Relaxed crystal structures

Li2TaIr4Al (P4/mmm), relaxed in PBE:
{"group": "P4/mmm", "cell": {"a": 4.272, "c": 6.036}, "sites": [["Al", "1a", 0, 0, 0], ["Ta", "1d", 0.5, 0.5, 0.5], ["Li", "1c", 0.5, 0.5, 0], ["Li", "1b", 0, 0, 0.5], ["Ir", "4i", 0, 0.5, 0.2422]]}

Li2Ta2Ir3Al (R3m), relaxed in PBE:
{"group": "R3m", "cell": {"a": 4.354, "c": 21.59}, "sites": [["Ta", "3a", 0, 0, 0], ["Ir", "3a", 0, 0, 0.3787], ["Al", "3a", 0, 0, 0.7516], ["Ir", "3a", 0, 0, 0.1274], ["Ta", "3a", 0, 0, 0.5047], ["Ir", "3a", 0, 0, 0.8793], ["Li", "3a", 0, 0, 0.2541], ["Li", "3a", 0, 0, 0.6261]]}

Li2Ta2Ir3Al (R3m), relaxed in PBE:
{"group": "R3m", "cell": {"a": 4.367, "c": 21.341}, "sites": [["Ta", "3a", 0, 0, 0], ["Ir", "3a", 0, 0, 0.3731], ["Li", "3a", 0, 0, 0.7489], ["Ir", "3a", 0, 0, 0.1248], ["Ta", "3a", 0, 0, 0.4984], ["Ir", "3a", 0, 0, 0.8765], ["Al", "3a", 0, 0, 0.2511], ["Li", "3a", 0, 0, 0.6267]]}

Li5Ta4Ir9Al2 (R3m), relaxed in PBE:
{"group": "R3m", "cell": {"a": 4.339, "c": 52.804}, "sites": [["Ta", "3a", 0, 0, 0.9994], ["Ir", "3a", 0, 0, 0.351], ["Al", "3a", 0, 0, 0.7012], ["Li", "3a", 0, 0, 0.0512], ["Ta", "3a", 0, 0, 0.4016], ["Ir", "3a", 0, 0, 0.7501], ["Li", "3a", 0, 0, 0.1019], ["Ir", "3a", 0, 0, 0.4515], ["Ta", "3a", 0, 0, 0.8031], ["Ir", "3a", 0, 0, 0.1523], ["Li", "3a", 0, 0, 0.5015], ["Ir", "3a", 0, 0, 0.8518], ["Al", "3a", 0, 0, 0.2008], ["Ir", "3a", 0, 0, 0.5495], ["Li", "3a", 0, 0, 0.8998], ["Ir", "3a", 0, 0, 0.2495], ["Ta", "3a", 0, 0, 0.5981], ["Ir", "3a", 0, 0, 0.9502], ["Li", "3a", 0, 0, 0.2994], ["Ir", "3a", 0, 0, 0.6497]]}
